Relaxed point defects in DySI (Pmmn)

Each is one defect in a periodic cell, named by the atoms that it adds and removes. Nearby atoms may have rearranged, and its site needn't be the most stable one. Unless it was free, the lattice is the bulk crystal's, which may come from another functional.

P in place of one S atom (Dy16I16PS15, charge +1), relaxed in r2SCAN+rVV10:
48
Lattice="-8.3262 0 9.186 -8.3262 0 -9.186 -8.3262 -10.6541 0" pbc="T T T"
Dy -15.792 -9.493 -8.265
Dy -11.424 -4.004 -8.062
I -14.129 -7.75 -6.416
I -17.684 -9.571 -5.908
I -9.363 -4.044 -5.84
I -13.442 -3.819 -5.795
I -11.424 -1.4 -3.287
I -7.294 -1.367 -3.315
I -11.464 -6.697 -3.243
I -15.566 -6.425 -3.24
Dy -17.658 -6.679 -1.127
Dy -13.505 -1.397 -1.116
Dy -9.355 -1.416 -1.095
Dy -5.214 -1.371 -1.125
Dy -13.535 -6.682 -1.016
Dy -9.43 -6.711 -1.029
S -21.86 -9.385 -0.651
S -17.689 -9.368 -0.678
S -9.476 -9.377 -0.748
S -13.565 -9.352 -0.621
S -17.677 -4.034 -0.645
S -13.488 -4.035 -0.566
S -5.202 -4.018 -0.617
S -9.302 -4.076 -0.53
S -19.707 -6.668 0.627
S -15.638 -1.424 0.606
S -3.115 -1.368 0.61
S -15.631 -6.7 0.712
S -11.44 -1.355 0.7
S -7.284 -1.327 0.665
S -11.456 -6.707 0.757
P -7.121 -6.712 0.899
Dy -19.72 -9.334 0.995
Dy -11.505 -9.391 1.153
Dy -15.626 -9.345 1.166
Dy -15.607 -4.053 1.167
Dy -11.428 -4.029 1.223
Dy -7.224 -3.923 1.256
I -17.834 -9.309 3.325
I -13.571 -9.363 3.366
I -13.543 -4.041 3.383
I -9.346 -3.964 3.413
I -11.391 -6.769 5.836
I -11.505 -1.32 5.815
I -7.26 -1.344 5.86
I -15.651 -6.653 5.995
Dy -13.444 -6.68 8.045
Dy -9.403 -1.427 7.978

P in place of one S atom (Dy16I16PS15, charge +3), loosely relaxed in r2SCAN+rVV10:
48
Lattice="-8.3262 0 9.186 -8.3262 0 -9.186 -8.3262 -10.6541 0" pbc="T T T"
Dy -15.875 -9.513 -8.072
Dy -11.365 -3.967 -7.982
I -14.256 -7.591 -6.251
I -17.808 -9.538 -5.822
I -9.315 -4.037 -5.772
I -13.463 -3.687 -5.765
I -11.58 -6.67 -3.428
I -7.268 -1.424 -3.376
I -11.465 -1.28 -3.288
I -15.639 -6.353 -3.165
Dy -9.587 -6.709 -1.305
Dy -9.345 -1.406 -1.178
Dy -5.173 -1.334 -1.219
Dy -13.583 -6.676 -1.074
Dy -13.538 -1.301 -1.102
Dy -17.636 -6.644 -1.018
S -17.662 -9.346 -0.698
S -13.58 -9.343 -0.685
S -9.422 -9.326 -0.698
S -5.172 -4.058 -0.589
S -17.653 -4.002 -0.574
S -13.535 -3.984 -0.645
S -9.217 -4.111 -0.541
S -21.968 -9.261 -0.442
S -11.481 -6.711 0.587
S -3.135 -1.35 0.585
S -7.269 -1.257 0.588
S -19.711 -6.66 0.708
S -15.588 -6.668 0.739
S -15.638 -1.39 0.675
S -11.409 -1.363 0.662
Dy -19.633 -9.348 1.001
Dy -11.483 -4.043 1.008
Dy -11.54 -9.378 1.11
Dy -15.601 -9.303 1.17
Dy -15.58 -4.023 1.223
Dy -7.073 -3.746 1.181
P -7.596 -6.526 1.432
I -9.127 -5.311 3.047
I -17.805 -9.328 3.334
I -13.557 -9.305 3.35
I -13.35 -4.119 3.338
I -11.422 -1.454 5.775
I -11.358 -6.771 5.872
I -7.274 -1.264 5.873
I -15.564 -6.735 6.044
Dy -13.302 -6.666 8.004
Dy -9.388 -1.396 8.001

P in place of one S atom (Dy16I16PS15, charge +2, atomic moments summing to 0.5 μB), loosely relaxed in r2SCAN+rVV10:
48
Lattice="-8.3262 0 9.186 -8.3262 0 -9.186 -8.3262 -10.6541 0" pbc="T T T"
Dy -15.813 -9.53 -8.178
Dy -11.413 -3.991 -8.024
I -14.115 -7.686 -6.308
I -17.713 -9.458 -5.875
I -9.357 -4.049 -5.811
I -13.442 -3.735 -5.773
I -11.555 -6.699 -3.371
I -7.285 -1.357 -3.352
I -11.438 -1.296 -3.3
I -15.628 -6.46 -3.246
Dy -9.55 -6.721 -1.229
Dy -5.2 -1.37 -1.171
Dy -17.666 -6.675 -1.079
Dy -13.516 -1.385 -1.119
Dy -9.35 -1.43 -1.146
Dy -13.566 -6.68 -1.046
S -17.671 -9.371 -0.693
S -9.432 -9.363 -0.722
S -13.571 -9.353 -0.644
S -21.904 -9.345 -0.569
S -5.226 -4.059 -0.585
S -17.676 -4.034 -0.607
S -13.5 -4.027 -0.591
S -9.249 -4.12 -0.548
S -15.63 -1.424 0.634
S -3.124 -1.363 0.589
S -7.281 -1.297 0.62
S -19.724 -6.674 0.663
S -15.617 -6.697 0.72
S -11.443 -6.712 0.669
S -11.421 -1.373 0.674
Dy -19.668 -9.361 0.981
Dy -11.519 -9.385 1.132
P -7.178 -6.677 1.149
Dy -15.619 -9.334 1.173
Dy -15.591 -4.053 1.2
Dy -11.421 -4.045 1.171
Dy -7.207 -3.815 1.279
I -17.836 -9.319 3.324
I -13.557 -9.36 3.362
I -13.489 -4.105 3.373
I -9.326 -4.137 3.4
I -11.399 -6.78 5.841
I -11.465 -1.407 5.796
I -7.261 -1.322 5.859
I -15.606 -6.727 6.004
Dy -13.377 -6.684 8.012
Dy -9.393 -1.432 7.979
